Relaxed structures from a DFT study of Ti on Ir's site at the 1/2⟨110⟩ 60° dislocation in Ir (Fm-3m)

They can include metastable forms and reference structures, such as a clean host or a free molecule. Learned potentials proposed many of the starting structures, and made any amorphous part.

The defect in the dipole's cell (Ir629Ti), relaxed in PBEsol with the first 420 atoms held:
630
Lattice="41.2196 0 -0.6772 1.2199 26.5685 0.7014 0 0 8.1259" pbc="T T T"
Ir 29.19 1.041 -0.292
Ir 24.336 1.26 -0.314
Ir 30.854 3.17 -0.224
Ir 26.027 3.374 -0.24
Ir 32.51 5.323 -0.163
Ir 27.737 5.492 -0.171
Ir 22.82 5.698 -0.175
Ir 37.247 5.254 -0.142
Ir 34.148 7.5 -0.118
Ir 38.822 7.468 -0.115
Ir 29.502 7.641 -0.119
Ir 24.94 7.872 -0.109
Ir 20.484 8.04 -0.073
Ir 35.735 9.694 -0.085
Ir 40.367 9.702 -0.11
Ir 31.114 9.81 -0.072
Ir 26.536 10.019 -0.053
Ir 16.011 7.983 0.024
Ir 21.998 10.23 -0.01
Ir 32.693 11.983 -0.032
Ir 28.119 12.183 -0.007
Ir 23.564 12.403 0.025
Ir 29.71 14.351 0.036
Ir 17.475 10.246 0.074
Ir 19.005 12.484 0.07
Ir 25.146 14.57 0.064
Ir 15.953 14.682 0.139
Ir 20.551 14.695 0.09
Ir 31.289 16.51 0.081
Ir 26.728 16.74 0.107
Ir 22.118 16.889 0.12
Ir 12.946 10.178 0.213
Ir 14.444 12.432 0.158
Ir 11.351 14.57 0.23
Ir 28.342 18.902 0.157
Ir 23.715 19.074 0.159
Ir 30.177 21.048 0.21
Ir 25.382 21.24 0.206
Ir 11.497 7.925 0.259
Ir 9.859 12.287 0.304
Ir 31.897 23.159 0.285
Ir 27.056 23.379 0.269
Ir 28.732 25.497 0.338
Ir 23.893 25.694 0.313
Ir 8.376 9.992 0.387
Ir 2.274 7.549 0.544
Ir 6.922 7.704 0.468
Ir 3.773 9.811 0.503
Ir 0.762 5.301 0.563
Ir 5.506 5.436 0.586
Ir 8.803 3.365 0.669
Ir 10.305 5.602 0.677
Ir 12.145 1.304 0.775
Ir 17.028 1.386 0.948
Ir 13.699 3.519 0.879
Ir 21.9 1.357 1.022
Ir 18.641 3.585 1.041
Ir 31.609 0.943 1.074
Ir 26.766 1.15 1.052
Ir 33.252 3.097 1.143
Ir 28.447 3.265 1.122
Ir 23.597 3.489 1.104
Ir 15.245 5.711 1.092
Ir 34.88 5.274 1.2
Ir 39.614 5.263 1.228
Ir 30.131 5.398 1.186
Ir 25.317 5.599 1.183
Ir 20.22 5.746 1.175
Ir 36.484 7.469 1.239
Ir 41.159 7.496 1.235
Ir 31.819 7.558 1.235
Ir 27.206 7.746 1.238
Ir 18.258 8.008 1.315
Ir 22.705 7.995 1.259
Ir 33.421 9.737 1.276
Ir 38.051 9.682 1.26
Ir 28.818 9.905 1.289
Ir 24.265 10.141 1.319
Ir 34.992 11.925 1.309
Ir 30.401 12.073 1.334
Ir 19.733 10.259 1.379
Ir 25.842 12.299 1.363
Ir 21.284 12.469 1.398
Ir 31.987 14.239 1.375
Ir 27.432 14.466 1.405
Ir 22.851 14.649 1.43
Ir 13.752 7.978 1.495
Ir 15.216 10.219 1.49
Ir 16.726 12.467 1.462
Ir 13.652 14.636 1.533
Ir 18.251 14.704 1.465
Ir 29.015 16.632 1.451
Ir 24.428 16.827 1.468
Ir 15.171 16.891 1.512
Ir 19.802 16.921 1.481
Ir 30.62 18.785 1.506
Ir 26.037 19 1.513
Ir 16.707 19.131 1.51
Ir 21.382 19.122 1.511
Ir 13.537 21.285 1.504
Ir 18.272 21.353 1.531
Ir 15.081 23.522 1.514
Ir 11.82 25.629 1.454
Ir 12.154 12.372 1.579
Ir 27.77 21.151 1.564
Ir 23.007 21.306 1.554
Ir 29.471 23.274 1.63
Ir 24.653 23.467 1.613
Ir 19.867 23.557 1.579
Ir 16.652 25.742 1.564
Ir 21.483 25.749 1.647
Ir 9.222 7.81 1.74
Ir 10.664 10.097 1.656
Ir 31.159 25.386 1.703
Ir 26.309 25.604 1.682
Ir 6.079 9.893 1.807
Ir 3.131 5.362 1.928
Ir 4.603 7.618 1.871
Ir 1.461 9.747 1.895
Ir 6.399 3.274 1.99
Ir 7.892 5.521 1.958
Ir 9.719 1.218 2.072
Ir 11.224 3.461 2.081
Ir 14.583 1.353 2.225
Ir 19.468 1.397 2.347
Ir 16.165 3.555 2.34
Ir 12.782 5.647 2.277
Ir 29.19 1.041 2.416
Ir 24.336 1.26 2.395
Ir 21.138 3.581 2.435
Ir 30.854 3.17 2.485
Ir 26.027 3.374 2.469
Ir 32.51 5.323 2.546
Ir 27.737 5.492 2.538
Ir 17.706 5.741 2.507
Ir 22.82 5.698 2.534
Ir 37.247 5.254 2.567
Ir 34.148 7.5 2.59
Ir 38.822 7.468 2.594
Ir 29.502 7.641 2.589
Ir 24.94 7.872 2.6
Ir 20.484 8.04 2.636
Ir 35.735 9.694 2.624
Ir 40.367 9.702 2.598
Ir 31.114 9.81 2.636
Ir 16.011 7.983 2.732
Ir 26.536 10.019 2.656
Ir 21.998 10.23 2.698
Ir 32.693 11.983 2.677
Ir 28.119 12.183 2.702
Ir 23.564 12.403 2.733
Ir 29.71 14.351 2.745
Ir 17.475 10.246 2.783
Ir 19.005 12.484 2.778
Ir 25.146 14.57 2.772
Ir 15.953 14.682 2.848
Ir 20.551 14.695 2.799
Ir 31.289 16.51 2.79
Ir 26.728 16.74 2.816
Ir 17.486 16.921 2.847
Ir 22.118 16.889 2.828
Ir 12.688 23.464 2.837
Ir 12.946 10.178 2.922
Ir 14.444 12.432 2.867
Ir 11.351 14.57 2.938
Ir 12.857 16.839 2.896
Ir 28.342 18.902 2.866
Ir 14.371 19.093 2.871
Ir 19.045 19.142 2.863
Ir 23.715 19.074 2.867
Ir 30.177 21.048 2.919
Ir 25.382 21.24 2.915
Ir 15.905 21.333 2.87
Ir 20.639 21.343 2.898
Ir 17.475 23.554 2.904
Ir 14.233 25.7 2.857
Ir 11.497 7.925 2.968
Ir 9.859 12.287 3.013
Ir 31.897 23.159 2.993
Ir 27.056 23.379 2.977
Ir 22.258 23.529 2.953
Ir 28.732 25.497 3.046
Ir 23.893 25.694 3.022
Ir 19.07 25.762 2.969
Ir 8.376 9.992 3.096
Ir 6.922 7.704 3.177
Ir 3.773 9.811 3.212
Ir 0.762 5.301 3.272
Ir 5.506 5.436 3.295
Ir 2.274 7.549 3.253
Ir 8.803 3.365 3.377
Ir 10.305 5.602 3.386
Ir 12.145 1.304 3.484
Ir 13.699 3.519 3.587
Ir 17.028 1.386 3.657
Ir 21.9 1.357 3.731
Ir 18.641 3.585 3.749
Ir 31.609 0.943 3.783
Ir 26.766 1.15 3.761
Ir 28.447 3.265 3.831
Ir 23.597 3.489 3.813
Ir 15.245 5.711 3.801
Ir 33.252 3.097 3.852
Ir 34.88 5.274 3.908
Ir 39.614 5.263 3.937
Ir 30.131 5.398 3.894
Ir 25.317 5.599 3.892
Ir 20.22 5.746 3.883
Ir 36.484 7.469 3.947
Ir 41.159 7.496 3.944
Ir 31.819 7.558 3.943
Ir 27.206 7.746 3.947
Ir 18.258 8.008 4.023
Ir 22.705 7.995 3.968
Ir 33.421 9.737 3.985
Ir 38.051 9.682 3.968
Ir 28.818 9.905 3.998
Ir 24.265 10.141 4.028
Ir 34.992 11.925 4.018
Ir 30.401 12.073 4.043
Ir 19.733 10.259 4.088
Ir 25.842 12.299 4.071
Ir 21.284 12.469 4.106
Ir 31.987 14.239 4.084
Ir 27.432 14.466 4.114
Ir 22.851 14.649 4.139
Ir 13.752 7.978 4.203
Ir 15.216 10.219 4.199
Ir 16.726 12.467 4.17
Ir 13.652 14.636 4.241
Ir 18.251 14.704 4.174
Ir 29.015 16.632 4.16
Ir 24.428 16.827 4.177
Ir 15.171 16.891 4.221
Ir 19.802 16.921 4.19
Ir 30.62 18.785 4.215
Ir 26.037 19 4.222
Ir 16.707 19.132 4.218
Ir 21.382 19.122 4.219
Ir 13.537 21.285 4.213
Ir 18.272 21.353 4.239
Ir 15.081 23.522 4.222
Ir 11.82 25.629 4.163
Ir 12.154 12.372 4.288
Ir 27.77 21.151 4.273
Ir 23.007 21.306 4.263
Ir 29.471 23.274 4.339
Ir 24.653 23.467 4.322
Ir 19.867 23.557 4.287
Ir 16.652 25.742 4.273
Ir 9.222 7.81 4.449
Ir 10.664 10.097 4.365
Ir 31.159 25.386 4.411
Ir 26.309 25.604 4.39
Ir 21.483 25.749 4.355
Ir 6.079 9.893 4.516
Ir 3.131 5.362 4.637
Ir 4.603 7.618 4.579
Ir 1.461 9.747 4.604
Ir 6.399 3.274 4.699
Ir 7.892 5.521 4.667
Ir 9.719 1.218 4.78
Ir 11.224 3.461 4.79
Ir 14.583 1.353 4.933
Ir 16.165 3.555 5.048
Ir 12.782 5.647 4.985
Ir 29.19 1.041 5.125
Ir 24.336 1.26 5.103
Ir 19.468 1.397 5.056
Ir 21.138 3.581 5.144
Ir 30.854 3.17 5.194
Ir 26.027 3.374 5.178
Ir 27.737 5.492 5.246
Ir 17.706 5.741 5.216
Ir 22.82 5.698 5.243
Ir 32.51 5.323 5.254
Ir 37.247 5.254 5.275
Ir 34.148 7.5 5.299
Ir 38.822 7.468 5.302
Ir 29.502 7.641 5.298
Ir 24.94 7.872 5.308
Ir 20.484 8.04 5.344
Ir 35.735 9.694 5.333
Ir 40.367 9.702 5.307
Ir 31.114 9.81 5.345
Ir 16.011 7.983 5.441
Ir 26.536 10.019 5.365
Ir 21.998 10.23 5.407
Ir 32.693 11.983 5.385
Ir 28.119 12.183 5.411
Ir 23.564 12.403 5.442
Ir 17.475 10.246 5.492
Ir 19.005 12.484 5.487
Ir 29.71 14.351 5.454
Ir 25.146 14.57 5.481
Ir 20.551 14.695 5.508
Ir 31.289 16.51 5.499
Ir 26.728 16.74 5.525
Ir 22.118 16.889 5.537
Ir 12.688 23.464 5.546
Ir 12.946 10.178 5.63
Ir 14.444 12.432 5.576
Ir 11.351 14.57 5.647
Ir 15.953 14.682 5.556
Ir 12.857 16.839 5.605
Ir 17.486 16.921 5.556
Ir 28.342 18.902 5.574
Ir 14.371 19.093 5.58
Ir 19.045 19.142 5.572
Ir 23.715 19.074 5.576
Ir 30.177 21.048 5.628
Ir 25.382 21.24 5.623
Ir 15.905 21.333 5.579
Ir 20.639 21.343 5.607
Ir 17.475 23.554 5.613
Ir 14.233 25.7 5.565
Ir 11.497 7.925 5.676
Ir 9.859 12.287 5.722
Ir 31.897 23.159 5.702
Ir 27.056 23.379 5.686
Ir 22.258 23.529 5.662
Ir 23.893 25.694 5.73
Ir 19.07 25.762 5.678
Ir 8.376 9.992 5.804
Ir 28.732 25.497 5.755
Ir 6.922 7.704 5.885
Ir 3.773 9.811 5.921
Ir 0.762 5.301 5.981
Ir 5.506 5.436 6.003
Ir 2.274 7.549 5.961
Ir 8.803 3.365 6.086
Ir 10.305 5.602 6.094
Ir 12.145 1.304 6.192
Ir 13.699 3.519 6.296
Ir 17.028 1.386 6.366
Ir 21.9 1.357 6.439
Ir 31.609 0.943 6.492
Ir 26.766 1.15 6.47
Ir 28.447 3.265 6.539
Ir 23.597 3.489 6.521
Ir 18.641 3.585 6.458
Ir 15.245 5.711 6.509
Ir 33.252 3.097 6.561
Ir 34.88 5.274 6.617
Ir 39.614 5.263 6.645
Ir 30.131 5.398 6.603
Ir 25.317 5.599 6.6
Ir 20.22 5.746 6.592
Ir 36.484 7.469 6.656
Ir 41.159 7.496 6.652
Ir 31.819 7.558 6.652
Ir 27.206 7.746 6.655
Ir 18.258 8.008 6.732
Ir 22.705 7.995 6.677
Ir 33.421 9.737 6.694
Ir 38.051 9.682 6.677
Ir 28.818 9.905 6.707
Ir 24.265 10.141 6.737
Ir 34.992 11.925 6.726
Ir 19.733 10.259 6.796
Ir 30.401 12.073 6.752
Ir 25.842 12.299 6.78
Ir 21.284 12.469 6.815
Ir 31.987 14.239 6.792
Ir 27.432 14.466 6.823
Ir 22.851 14.649 6.848
Ir 13.752 7.978 6.912
Ir 15.216 10.219 6.908
Ir 16.726 12.467 6.879
Ir 18.251 14.704 6.882
Ir 29.015 16.632 6.869
Ir 24.428 16.827 6.886
Ir 15.171 16.891 6.929
Ir 19.802 16.921 6.899
Ir 30.62 18.785 6.923
Ir 26.037 19 6.931
Ir 16.707 19.132 6.927
Ir 21.382 19.122 6.928
Ir 13.537 21.285 6.922
Ir 18.272 21.353 6.948
Ir 15.081 23.522 6.931
Ir 11.82 25.629 6.871
Ir 12.154 12.372 6.997
Ir 13.652 14.636 6.95
Ir 27.77 21.151 6.981
Ir 23.007 21.306 6.971
Ir 29.471 23.274 7.048
Ir 24.653 23.467 7.03
Ir 19.867 23.557 6.996
Ir 16.652 25.742 6.982
Ir 10.664 10.097 7.074
Ir 31.159 25.386 7.12
Ir 26.309 25.604 7.099
Ir 21.483 25.749 7.064
Ir 9.222 7.81 7.158
Ir 6.079 9.893 7.224
Ir 3.131 5.362 7.346
Ir 4.603 7.618 7.288
Ir 1.461 9.747 7.313
Ir 6.399 3.274 7.407
Ir 7.892 5.521 7.376
Ir 9.719 1.218 7.489
Ir 11.224 3.461 7.498
Ir 14.583 1.353 7.642
Ir 12.782 5.647 7.694
Ir 19.468 1.397 7.765
Ir 16.165 3.555 7.757
Ir 21.138 3.581 7.852
Ir 17.706 5.741 7.925
Ir 12.857 16.839 8.313
Ir 17.486 16.921 8.265
Ir 14.371 19.093 8.289
Ir 19.045 19.142 8.28
Ir 15.905 21.333 8.287
Ir 20.639 21.343 8.316
Ir 12.688 23.464 8.254
Ir 17.475 23.554 8.321
Ir 14.233 25.7 8.274
Ir 22.258 23.529 8.371
Ir 19.07 25.762 8.387
Ir 34.019 0.876 -0.264
Ir 38.847 0.855 -0.198
Ir 35.644 3.057 -0.195
Ir 40.429 3.069 -0.134
Ir 37.294 11.905 -0.062
Ir 38.828 14.136 -0.051
Ir 40.346 16.366 -0.073
Ir 34.267 14.158 0.004
Ir 35.825 16.354 0.033
Ir 41.793 18.666 0.004
Ir 37.313 18.583 0.098
Ir 32.865 18.651 0.142
Ir 35.207 20.879 0.215
Ir 40.215 20.875 0.244
Ir 36.826 23.022 0.329
Ir 5.271 12.088 0.45
Ir 6.762 14.383 0.363
Ir 41.757 23.055 0.442
Ir 38.464 25.212 0.42
Ir 33.59 25.285 0.363
Ir 2.173 14.213 0.519
Ir 3.667 16.468 0.452
Ir 2.456 0.947 0.6
Ir 3.996 3.19 0.606
Ir 0.671 11.952 0.555
Ir 7.293 1.123 0.677
Ir 36.429 0.848 1.115
Ir 38.036 3.045 1.188
Ir 39.591 11.913 1.268
Ir 36.547 14.124 1.337
Ir 41.107 14.159 1.26
Ir 38.088 16.357 1.343
Ir 3.972 20.993 1.325
Ir 2.12 25.27 1.259
Ir 33.558 16.404 1.416
Ir 39.545 18.63 1.419
Ir 5.474 23.204 1.386
Ir 6.986 25.45 1.381
Ir 35.089 18.575 1.48
Ir 12.038 19.036 1.536
Ir 8.793 21.142 1.48
Ir 10.291 23.389 1.455
Ir 9.055 14.483 1.646
Ir 10.548 16.769 1.584
Ir 7.403 18.869 1.627
Ir 32.638 20.941 1.567
Ir 37.706 20.863 1.592
Ir 7.565 12.186 1.737
Ir 5.954 16.577 1.712
Ir 39.306 23.029 1.731
Ir 34.336 23.06 1.655
Ir 36.024 25.224 1.738
Ir 4.468 14.282 1.799
Ir 2.852 18.651 1.84
Ir 40.894 25.247 1.848
Ir 0.047 0.885 1.898
Ir 1.601 3.119 1.932
Ir 2.971 12.013 1.863
Ir 1.392 16.409 1.891
Ir 4.872 1.029 1.995
Ir 1.452 20.908 2.348
Ir 34.018 0.875 2.445
Ir 38.85 0.845 2.514
Ir 35.642 3.056 2.514
Ir 40.428 3.069 2.574
Ir 37.293 11.903 2.646
Ir 40.348 16.378 2.64
Ir 3.013 23.097 2.634
Ir 38.827 14.135 2.659
Ir 34.266 14.157 2.713
Ir 35.825 16.352 2.741
Ir 41.806 18.637 2.685
Ir 4.549 25.347 2.685
Ir 37.312 18.572 2.809
Ir 6.414 21.053 2.812
Ir 11.164 21.22 2.85
Ir 7.889 23.302 2.777
Ir 9.407 25.545 2.771
Ir 32.865 18.65 2.85
Ir 9.716 18.959 2.923
Ir 35.197 20.882 2.928
Ir 8.247 16.678 2.994
Ir 40.221 20.877 2.968
Ir 36.81 23.027 3.041
Ir 6.762 14.382 3.07
Ir 5.109 18.756 3.084
Ir 38.451 25.211 3.128
Ir 33.591 25.286 3.071
Ir 5.271 12.088 3.159
Ir 2.174 14.211 3.231
Ir 3.669 16.478 3.157
Ir 41.769 23.051 3.163
Ir 2.458 0.945 3.307
Ir 3.996 3.189 3.314
Ir 0.67 11.951 3.264
Ir 7.291 1.122 3.385
Ir 36.428 0.846 3.826
Ir 38.034 3.046 3.892
Ir 39.591 11.914 3.976
Ir 36.547 14.125 4.045
Ir 41.106 14.161 3.968
Ir 3.963 20.99 4.018
Ir 2.117 25.269 3.968
Ir 33.558 16.404 4.125
Ir 38.089 16.355 4.053
Ir 39.551 18.627 4.122
Ir 5.48 23.205 4.095
Ir 6.986 25.451 4.088
Ir 35.089 18.575 4.189
Ir 12.039 19.034 4.244
Ir 8.787 21.141 4.192
Ir 10.291 23.389 4.164
Ir 10.548 16.768 4.293
Ir 7.402 18.865 4.334
Ir 32.634 20.94 4.274
Ir 37.707 20.86 4.276
Ir 7.566 12.185 4.445
Ir 9.055 14.483 4.355
Ir 5.956 16.575 4.419
Ir 39.302 23.027 4.432
Ir 34.331 23.06 4.366
Ir 4.468 14.284 4.505
Ir 36.022 25.222 4.451
Ir 40.882 25.248 4.533
Ir 0.047 0.883 4.609
Ir 1.601 3.119 4.64
Ir 2.971 12.012 4.571
Ir 1.39 16.418 4.604
Ir 2.847 18.653 4.568
Ir 4.873 1.032 4.702
Ir 34.018 0.876 5.154
Ir 38.846 0.855 5.224
Ir 35.643 3.057 5.223
Ir 1.51 20.94 5.151
Ir 40.429 3.068 5.283
Ir 37.293 11.903 5.354
Ir 38.826 14.134 5.368
Ir 34.267 14.158 5.422
Ir 35.825 16.354 5.449
Ir 40.349 16.387 5.353
Ir 41.805 18.676 5.402
Ir 3.041 23.113 5.361
Ir 4.557 25.353 5.397
Ir 37.313 18.581 5.517
Ir 6.417 21.053 5.508
Ir 7.888 23.304 5.487
Ir 9.408 25.545 5.48
Ir 32.865 18.652 5.56
Ir 9.714 18.959 5.632
Ir 35.193 20.878 5.638
Ir 11.166 21.22 5.556
Ir 8.246 16.679 5.703
Ir 40.221 20.886 5.673
Ir 6.762 14.383 5.78
Ir 5.109 18.753 5.794
Ir 36.821 23.015 5.752
Ir 38.458 25.21 5.837
Ir 33.591 25.285 5.781
Ir 5.271 12.088 5.866
Ir 2.172 14.211 5.939
Ir 3.673 16.456 5.855
Ir 41.794 23.06 5.893
Ir 2.459 0.948 6.015
Ir 3.997 3.19 6.023
Ir 0.671 11.952 5.973
Ir 7.292 1.121 6.094
Ir 36.43 0.845 6.533
Ir 38.035 3.048 6.603
Ir 39.59 11.912 6.685
Ir 41.106 14.16 6.674
Ir 3.94 20.98 6.731
Ir 2.129 25.277 6.678
Ir 36.547 14.125 6.754
Ir 33.558 16.404 6.833
Ir 38.087 16.358 6.76
Ir 39.557 18.622 6.83
Ir 5.466 23.202 6.805
Ir 6.988 25.451 6.795
Ir 35.09 18.575 6.897
Ir 8.792 21.142 6.901
Ir 10.289 23.388 6.873
Ir 10.548 16.768 7.002
Ir 7.401 18.869 7.044
Ir 12.038 19.035 6.953
Ir 32.636 20.941 6.985
Ir 37.771 20.86 6.997
Ir 9.055 14.483 7.063
Ir 5.953 16.576 7.129
Ir 39.332 23.038 7.145
Ir 34.337 23.058 7.074
Ir 7.565 12.186 7.154
Ir 4.468 14.282 7.216
Ir 36.022 25.222 7.157
Ir 0.046 0.883 7.316
Ir 1.602 3.118 7.348
Ir 2.971 12.01 7.281
Ir 1.39 16.424 7.31
Ir 2.872 18.629 7.265
Ir 40.908 25.238 7.253
Ir 4.87 1.028 7.412
Ti 1.468 20.879 7.8
Ir 3.002 23.09 8.057
Ir 4.576 25.368 8.107
Ir 6.384 21.055 8.218
Ir 7.88 23.298 8.195
Ir 9.404 25.544 8.189
Ir 9.713 18.961 8.341
Ir 11.167 21.221 8.265
Ir 8.246 16.679 8.411
Ir 5.11 18.752 8.504
